Relaxed structures: amorphous Hf78Al22 oxynitride with 17% N

A learned potential made each cell by melting and quenching, and DFT then relaxed it at 0 K.

A cell of the glass, with its volume free (Al8Hf27N10O51), relaxed in r2SCAN+rVV10:
96
Lattice="10.5032 0 0 0 10.5032 0 0 0 10.5032" pbc="T T T"
Hf 7.373 6.983 0.242
Hf 2.232 3.024 0.295
Al 10.007 5.421 0.404
Hf 2.662 9.32 0.548
Al 5.779 2.783 0.653
Hf 7.129 10.144 0.719
O 0.61 9.318 0.832
Hf 4.097 6.185 1.01
O 5.706 1.056 1.149
N 0.853 1.549 1.114
O 8.358 5.314 1.052
O 0.227 6.727 1.333
O 0.387 4.184 1.443
O 8.291 8.34 1.396
N 8.816 0.462 1.716
O 5.155 4.218 1.693
Hf 9.346 2.686 1.825
O 7.292 2.982 1.781
O 6.036 6.703 1.956
O 3.672 8.109 2.041
O 3.098 0.105 2.143
O 2.881 2.813 2.224
Hf 10.061 8.485 2.266
Hf 7.084 4.844 2.692
N 3.016 5.702 2.827
Hf 4.92 0.389 2.91
Hf 0.98 5.493 2.938
Hf 1.562 1.253 2.95
N 6.583 9.679 2.959
O 8.866 4.1 3.423
Al 6.377 7.837 3.406
Hf 4.087 3.807 3.514
O 0.933 9.859 3.5
O 10.068 1.776 3.644
Al 3.442 7.355 3.631
Hf 8.238 0.351 3.764
O 7.682 6.702 3.874
N 0.064 7.058 3.933
O 5.277 2.056 3.979
O 9.143 9.233 4.19
O 5.89 4.669 4.313
O 0.912 4.102 4.393
N 5.006 7.459 4.635
O 2.852 2.182 4.688
O 4.604 10.218 4.805
Al 9.058 6.626 4.92
O 2.441 8.098 4.926
Hf 9.544 3.191 5.139
Hf 0.529 8.759 5.105
O 3.594 4.721 5.29
O 8.138 1.78 5.427
O 9.304 5.126 5.828
Hf 4.406 1.383 5.867
Hf 2.066 3.71 6.032
Hf 5.232 5.798 5.982
Hf 4.077 8.697 6.102
O 0.569 2.332 6.312
O 9.389 7.598 6.459
O 0.649 9.781 6.828
O 7.996 10.066 6.843
O 3.188 10.498 6.835
O 6.871 6.4 7.001
O 1.356 5.11 7.218
O 3.28 2.513 7.31
O 5.72 8.912 7.293
O 5.791 1.683 7.364
N 3.859 7 7.4
O 5.243 4.355 7.524
Hf 1.558 1.033 7.645
Hf 7.861 1.277 7.667
Hf 9.914 5.87 7.666
O 8.665 3.691 7.854
Hf 7.744 8.373 7.854
O 9.895 1.306 8.284
O 0.818 7.303 8.378
Al 0.39 8.976 8.39
Al 4.843 2.821 8.464
Hf 6.962 4.91 8.529
Hf 2.48 6.19 8.683
Al 10.08 3.08 8.886
O 1.348 2.583 9.016
N 8.438 6.422 9.042
Hf 4.828 8.291 9.04
O 9.341 9.181 9.092
O 1.381 10.22 9.244
O 0.061 4.805 9.373
O 6.367 3.251 9.537
O 7.745 0.68 9.609
N 6.694 8.637 9.769
O 4.093 9.934 9.833
O 5.69 6.061 9.886
O 4.07 2.524 10.076
N 3.171 7.492 10.133
Hf 9.994 0.474 10.32
O 2.871 4.936 10.315
O 9.328 2.578 10.371

A cell of the glass, with its volume free (Al7Hf29N11O52), relaxed in r2SCAN+rVV10:
99
Lattice="10.6551 0 0 0 10.6551 0 0 0 10.6551" pbc="T T T"
Hf 9.656 9.065 0.238
O 7.671 8.399 0.282
Hf 1.453 0.467 0.498
Hf 1.286 6.462 0.622
O 6.315 5.655 0.703
O 9.834 6.945 0.655
O 9.281 0.248 0.932
O 6.691 2.762 0.931
O 0.86 8.942 1.032
O 2.657 2.02 1.336
O 8.689 4.884 1.31
Hf 4.607 6.602 1.283
Hf 4.636 9.825 1.286
O 10.487 2.997 1.62
O 2.22 4.501 1.795
O 2.787 7.305 1.772
Hf 6.893 4.247 2.205
O 0.818 0.655 2.439
Hf 9.641 1.39 2.528
O 5.45 8.156 2.471
O 0.815 6.33 2.64
O 3.059 9.779 2.655
Hf 9.458 6.312 2.81
O 5.303 0.415 2.935
Hf 1.722 2.714 3.026
Hf 1.353 8.55 2.972
N 9.748 8.317 3.085
Al 2.553 5.678 3.247
N 4.644 5.683 3.2
O 7.479 6.013 3.334
O 8.252 2.912 3.435
O 5.763 3.181 3.673
Al 3.795 0.175 3.834
O 8.504 0.318 3.864
Hf 6.748 1.419 3.942
O 0.078 2.339 4.198
Hf 6.097 7.161 4.178
O 2.69 1.4 4.35
O 2.344 7.228 4.3
N 2.529 4.149 4.406
O 9.888 5.336 4.561
O 0.893 9.71 4.575
Hf 9.42 9.301 4.742
Hf 4.654 4.342 4.895
Hf 9.431 3.381 5.262
N 7.354 8.528 5.307
O 3.856 9.996 5.376
N 6.336 0.925 5.787
O 6.125 5.574 5.836
Hf 1.898 0.113 5.949
O 4.934 7.744 5.946
Hf 2.91 7.552 6.148
Al 10.402 5.999 6.223
N 10.069 7.886 6.202
O 7.625 3.323 6.316
O 3.59 5.582 6.276
Hf 5.809 9.704 6.321
Hf 2.168 3.729 6.446
O 4.18 3.022 6.518
O 9.463 1.736 6.555
O 0.19 4.211 6.556
O 8.744 5.825 6.913
O 0.073 10.318 6.914
O 1.632 1.822 7.022
Hf 8.185 7.817 7.144
O 1.317 6.486 7.238
Al 5.163 6.351 7.285
N 2.322 9.204 7.322
Hf 7.636 1.405 7.367
Hf 7.334 4.685 7.715
N 7.517 9.949 7.793
Hf 0.407 8.54 7.907
Al 4.562 3.321 8.241
O 3.79 7.072 8.187
O 4.929 9.604 8.169
Hf 0.021 1.246 8.264
O 5.405 4.848 8.252
O 2.737 4.192 8.413
N 6.774 7.052 8.506
O 6.3 2.421 8.572
Al 2.485 5.974 8.724
O 9.374 8.014 8.992
O 9.009 2.079 9.072
Hf 3.301 8.913 9.139
O 8.498 4.719 9.364
Hf 6.509 9.129 9.406
O 1.641 7.526 9.511
O 0.228 10.176 9.489
N 0.956 2.189 9.892
O 4.258 2.697 9.906
O 0.701 4.84 10.159
Al 5.862 1.942 10.289
Hf 9.878 3.467 10.42
O 3.186 5.669 10.445
Hf 7.986 6.38 10.418
O 5.96 0.177 10.623
Hf 2.481 3.518 10.584
O 4.847 8.25 10.568
N 3.173 10.306 10.575

A cell of the glass, with its volume free (Al9Hf28N11O53), relaxed in r2SCAN+rVV10:
101
Lattice="10.6946 0 0 0 10.6946 0 0 0 10.6946" pbc="T T T"
Hf 0.92 0.341 0.022
N 2.541 1.56 0.144
N 5.257 7.071 0.12
Hf 6.224 9.048 0.078
Hf 8.278 5.95 0.209
O 10.311 2.036 0.301
O 10.29 7.057 0.26
Hf 3.055 8.048 0.522
N 4.378 3.636 0.892
O 1.476 9.32 1.015
N 7.283 2.032 1.088
Hf 9.454 8.827 1.118
O 6.838 4.787 1.245
O 7.845 10.127 1.219
O 1.584 3.793 1.341
O 9.45 4.716 1.39
Al 10.601 3.312 1.532
Hf 4.947 5.612 1.528
O 2.952 6.076 1.487
O 4.816 0.86 1.706
O 8.254 7.26 1.898
Hf 3.364 2.045 1.985
O 10.552 0.065 2.119
O 5.852 9.168 2.267
Hf 7.906 3.481 2.431
Hf 6.521 0.507 2.581
Al 2.144 4.969 2.704
O 2.904 8.333 2.714
O 10.415 8.281 2.892
Hf 9.699 6.426 3.021
Hf 1.324 9.616 3.149
N 9.754 2.738 3.165
O 5.513 6.43 3.283
O 6.423 2.672 3.411
O 3.118 3.589 3.387
O 0.494 5.133 3.368
Al 9.838 0.935 3.523
O 2.603 0.506 3.573
O 8.177 5.172 3.645
Al 5.643 8.151 3.652
O 8.172 0.314 3.812
O 2.887 5.882 4.281
Al 2.969 7.612 4.343
O 5.611 0.532 4.52
Hf 9.989 4.145 4.936
Al 3.521 4.296 4.939
O 1.512 8.43 4.934
O 4.336 8.681 4.893
O 6.718 7.792 5.04
N 10.374 0.092 5.095
O 5.291 4.492 5.126
Hf 6.832 5.715 5.096
O 9.689 6.476 5.092
Hf 6.185 2.477 5.35
Hf 3.73 0.373 5.351
O 0.943 3.219 5.393
Al 8.524 0.023 5.54
O 4.085 2.356 5.746
O 7.893 3.869 5.669
Hf 10.618 7.902 6.21
O 7.622 1.356 6.304
O 2.956 4.451 6.623
O 2.286 0.239 6.702
Hf 5.726 8.739 6.676
O 7.744 9.543 6.656
Al 0.52 0.261 6.764
O 9.964 4.248 7.025
O 6.949 5.789 7.141
O 1.169 6.794 7.188
N 4.893 10.538 7.235
O 4.408 7.169 7.334
O 5.943 3.088 7.365
Hf 1.041 3.251 7.392
O 10.322 9.549 7.403
Al 4.195 3.401 7.508
O 0.142 1.595 7.846
Hf 8.082 4.12 7.87
O 9.473 7.285 7.9
Hf 2.852 6.028 8.01
Hf 6.549 1.038 8.075
O 2.894 2.421 8.311
O 6.464 8.196 8.466
Hf 8.592 9.042 8.52
Hf 3.457 0.385 8.85
Hf 5.704 6.308 8.792
N 4.255 4.744 8.929
N 1.395 4.664 8.981
N 7.822 2.435 9.094
Hf 0.157 6.339 9.135
O 1.755 10.205 9.165
O 5.1 1.671 9.44
O 9.291 5.103 9.364
N 7.245 10.423 9.419
O 6.925 4.912 9.554
O 2.196 7.194 9.643
O 9.807 10.025 10.103
Hf 2.765 3.592 10.172
O 8.047 7.971 10.284
O 4.251 9.53 10.281
Hf 6.103 3.143 10.445
Hf 8.518 1.095 10.471

A cell of the glass, with its volume free (Al8Hf27N10O51), relaxed in r2SCAN+rVV10:
96
Lattice="10.3476 0 0 0 10.3476 0 0 0 10.3476" pbc="T T T"
O 4.37 0.033 0.063
N 2.741 2.593 0.057
Hf 8.741 6.233 0.193
O 4.019 7.636 0.238
O 9.88 0.046 0.382
O 0.26 3.203 0.805
O 5.49 4.482 0.846
Al 3.218 1.068 0.981
O 8.047 4.533 0.959
Hf 9.05 1.836 1.053
Al 2.71 6.644 1.063
Al 0.858 9.44 1.239
Hf 3.624 3.978 1.475
Hf 5.565 7.447 1.645
N 6.955 8.966 1.589
O 7.18 2.384 1.795
O 1.633 5.202 1.814
Hf 6.17 0.589 1.917
N 1.698 7.893 1.863
O 2.092 0.186 2.008
O 4.442 1.83 2.025
O 9.228 7.067 1.951
O 3.913 6.287 2.421
Al 0.847 3.636 2.522
Hf 6.715 4.277 2.479
O 4.646 9.204 2.79
O 8.209 0.418 2.875
O 10.008 2.334 2.893
O 2.443 3.009 2.893
O 10.238 9.36 2.911
Hf 0.548 6.583 3.07
Hf 8.263 8.63 3.144
N 6.616 6.32 3.21
O 4.798 4.068 3.35
Hf 2.593 9.02 3.476
O 5.85 1.071 3.978
O 0.531 4.665 4.009
Hf 9.845 0.807 4.102
Hf 3.904 2.263 4.13
O 7.446 3.943 4.437
Hf 4.635 5.98 4.434
O 9.265 7.209 4.431
N 1.53 7.572 4.566
O 6.737 8.791 4.619
Al 5.194 9.678 4.572
O 3.607 0.258 4.789
O 4.083 7.962 4.94
O 1.148 10.152 4.967
Hf 7.842 5.86 5.114
O 9.016 9.561 5.179
Al 0.109 8.517 5.268
Hf 6.755 2.298 5.528
O 2.129 2.483 5.505
O 3.005 5.388 5.47
O 8.922 1.818 5.609
O 4.91 2.927 5.682
Hf 1.232 4.304 5.96
O 5.979 5.938 5.989
O 9.52 5.175 6.15
O 6.082 0.276 6.347
Hf 2.439 7.341 6.428
Hf 2.358 0.683 6.489
Hf 7.569 9.261 6.502
O 7.909 7.291 6.806
N 0.382 8.126 7.039
O 2.874 9.172 7.218
O 1.471 5.792 7.43
N 7.125 2.539 7.548
O 0.69 0.815 7.613
Hf 9.163 1.971 7.671
O 0.341 3.411 7.753
Hf 9.773 6.367 7.794
O 3.884 1.019 7.905
O 2.924 3.794 8.018
O 3.96 6.997 7.956
Hf 6.334 6.585 8.072
N 8.419 10.334 8.099
Hf 6.11 0.937 8.392
O 6.049 8.89 8.432
Al 3.664 5.334 8.495
O 5.364 4.926 8.57
N 7.931 5.425 8.642
Hf 0.067 9.44 8.597
Al 3.725 2.489 8.874
Hf 3.689 8.987 9.131
N 9.208 7.942 9.38
O 5.359 2.467 9.452
Hf 6.926 3.823 9.506
Hf 1.217 3.941 9.526
O 8.709 2.615 9.572
O 0.103 5.618 9.671
O 1.763 9.273 9.801
Hf 7.594 9.066 9.925
O 2.903 5.322 10.118
O 6.712 7.098 10.247
O 7.034 0.656 10.305

A cell of the glass, with its volume free (Al7Hf29N11O52), relaxed in r2SCAN+rVV10:
99
Lattice="10.7027 0 0 0 10.7027 0 0 0 10.7027" pbc="T T T"
O 6.622 3.945 0.025
N 4.522 2.276 0.445
Hf 8.929 1.399 0.483
Hf 1.781 6.457 0.72
N 0.276 5.075 1.001
Hf 9.142 8.178 1.032
N 3.275 5.086 1.124
Hf 7.523 5.171 1.344
Hf 1.207 3.304 1.42
Hf 5.847 1.211 1.73
N 10.444 1.978 1.861
N 9.165 9.997 1.886
N 1.395 9.969 2.011
O 0.297 7.508 2.059
O 2.721 2.345 2.331
O 8.834 4.187 2.341
Al 10.629 0.241 2.425
Al 2.587 0.568 2.37
N 8.426 6.807 2.352
O 4.193 10.694 2.388
O 7.851 1.641 2.454
O 2.829 7.387 2.465
Hf 4.17 5.924 2.839
N 6.169 5.235 2.905
Hf 10.247 5.748 2.921
O 6.415 10.169 2.883
O 5.383 2.442 3.293
O 0.587 3.957 3.463
Hf 9.286 2.729 3.638
O 5.314 7.648 3.623
Hf 1.463 8.293 3.668
Hf 8.164 10.346 3.716
Hf 7.122 6.86 3.976
O 10.037 0.672 4.057
O 2.104 0.841 4.075
Hf 4.789 9.596 4.095
Al 5.874 3.874 4.19
O 3.926 4.493 4.167
Hf 3.494 2.403 4.268
O 0.972 6.446 4.372
O 8.235 8.564 4.621
O 7.503 3.534 4.823
O 9.488 5.267 4.845
O 3.092 8.747 4.904
O 4.421 0.735 5.064
O 0.672 9.49 5.268
O 7.925 0.897 5.403
O 10.226 2.796 5.461
Hf 0.803 1.077 5.55
Hf 0.666 4.601 5.588
O 6.099 9.708 5.652
O 2.13 2.873 5.776
O 5.041 3.068 5.888
N 7.18 6.383 5.959
Hf 6.01 1.137 6.215
Hf 8.249 4.644 6.38
Hf 7.459 8.399 6.604
O 2.304 5.153 6.704
Hf 2.023 9.08 6.736
O 2.1 0.377 6.989
Al 8.677 1.077 7.04
Hf 3.671 3.727 7.321
O 0.906 7.381 7.26
O 10.361 1.173 7.364
O 10.16 4.639 7.439
O 7.587 2.385 7.481
O 8.09 10.234 7.694
O 3.31 7.805 7.833
O 5.515 0.48 7.971
Al 2.245 6.326 8.013
O 8.895 7.619 7.96
N 6.166 8.143 8.216
O 7.415 4.846 8.286
O 2.859 2.337 8.447
Al 10.517 8.086 8.456
O 0.84 9.579 8.483
O 5.268 3.097 8.692
Hf 1.075 1.215 8.795
O 3.739 5.257 8.752
Al 7.161 3.212 9.082
Hf 7.375 6.694 9.128
Hf 6.812 10.004 9.313
O 1.219 5.903 9.413
Hf 4.512 7.891 9.441
Hf 4.307 1.203 9.512
Hf 10.31 4.589 9.635
O 8.871 3.008 9.874
O 2.474 0.353 10.047
O 0.856 2.983 10.02
O 4.864 9.777 10.025
O 10.461 0.405 10.239
O 10.575 8.089 10.26
Hf 4.629 4.255 10.436
O 8.765 5.889 10.417
O 5.691 6.408 10.384
O 7.691 8.485 10.393
O 2.661 8.086 10.477
N 6.988 0.911 10.568
Hf 1.288 9.565 10.652

A cell of the glass, with its volume free (Al9Hf28N11O53), relaxed in r2SCAN+rVV10:
101
Lattice="10.702 0 0 0 10.702 0 0 0 10.702" pbc="T T T"
Hf 9.72 9.882 0.051
Hf 9.127 3.699 0.506
Hf 3.244 4.467 0.586
Hf 0.193 6.553 0.562
Hf 3.331 8.023 0.619
O 2.553 2.272 0.708
N 4.516 6.277 0.835
N 3.69 10.114 0.787
O 8.281 0.22 1.152
Hf 7.97 7.02 1.27
N 9.676 8.208 1.321
Al 5.866 2.378 1.467
O 1.584 5.19 1.548
N 9.52 5.397 1.721
O 0.153 10.663 1.663
O 7.501 3.058 1.822
O 1.503 7.932 1.922
O 6.676 8.421 1.931
N 10.333 2.702 1.964
O 4.524 3.454 2.029
Hf 1.439 1.568 2.247
O 5.847 0.781 2.318
Al 7.11 10.096 2.267
O 7.035 5.738 2.426
Al 0.225 9.071 2.433
O 3.956 8.17 2.695
Hf 8.96 1.436 2.819
Hf 4.15 10.221 2.827
Hf 5.223 6.523 2.95
Hf 0.305 4.474 3.105
N 2.379 0.142 3.384
Al 7.415 4.299 3.44
O 3.505 5.676 3.606
N 1.897 3.073 3.71
Hf 2.135 7.116 3.772
N 8.023 10.485 3.791
O 7.8 2.61 4.149
O 5.782 4.56 4.095
O 0.26 9.276 4.143
Hf 3.94 3.597 4.18
N 0.454 6.172 4.257
O 10.342 1.129 4.352
O 5.51 9.888 4.354
O 5.893 7.132 4.82
Al 1.811 9.929 4.872
Hf 6.434 1.05 4.992
N 4.483 1.816 4.969
O 10.266 3.804 5.016
O 8.067 5.106 5.059
O 2.599 8.385 5.131
Hf 9.326 9.985 5.279
Hf 1.029 2.197 5.465
Hf 9.901 5.974 5.91
O 9.87 7.955 5.996
Hf 8.624 3.035 6.061
O 4.244 4.647 6.073
Hf 6.136 5.438 6.077
Hf 5.841 8.834 6.063
O 8.372 1.011 6.212
N 1.858 0.432 6.251
O 6.664 3.249 6.549
O 7.749 9.14 6.46
O 5.899 0.307 6.704
Hf 3.926 0.827 6.825
O 1.78 3.452 6.935
O 4.13 9.459 6.944
O 10.355 2.235 7.126
O 10.249 10.109 7.204
O 5.374 7.222 7.363
O 0.468 5.834 7.531
O 8.346 6.614 7.526
O 9.057 4.32 7.579
Al 3.632 8.051 7.83
Hf 3.285 4.349 7.854
Hf 9.097 8.392 7.875
O 4.314 2.475 8.039
O 3.006 6.36 7.966
O 1.888 8.625 8.02
Al 1.317 10.316 7.952
O 6.405 5.112 8.13
Hf 9.273 0.957 8.334
Hf 0.231 3.85 8.43
Al 1.313 7.051 8.548
O 2.828 0.405 8.658
O 7.536 1.699 8.7
Hf 6.207 3.066 8.71
Al 8.196 5.386 8.836
O 8.451 9.848 9.201
O 0.271 0.072 9.446
O 10.406 7.817 9.417
O 1.965 4.156 9.527
Hf 5.415 6.408 9.517
O 4.326 8.122 9.526
O 4.507 4.532 9.603
O 9.964 2.544 9.68
O 9.932 5.202 9.85
O 7.526 4.098 10.009
O 7.378 6.748 10.062
Hf 3.654 1.001 10.315
O 1.947 6.903 10.254
O 5.411 2.026 10.502
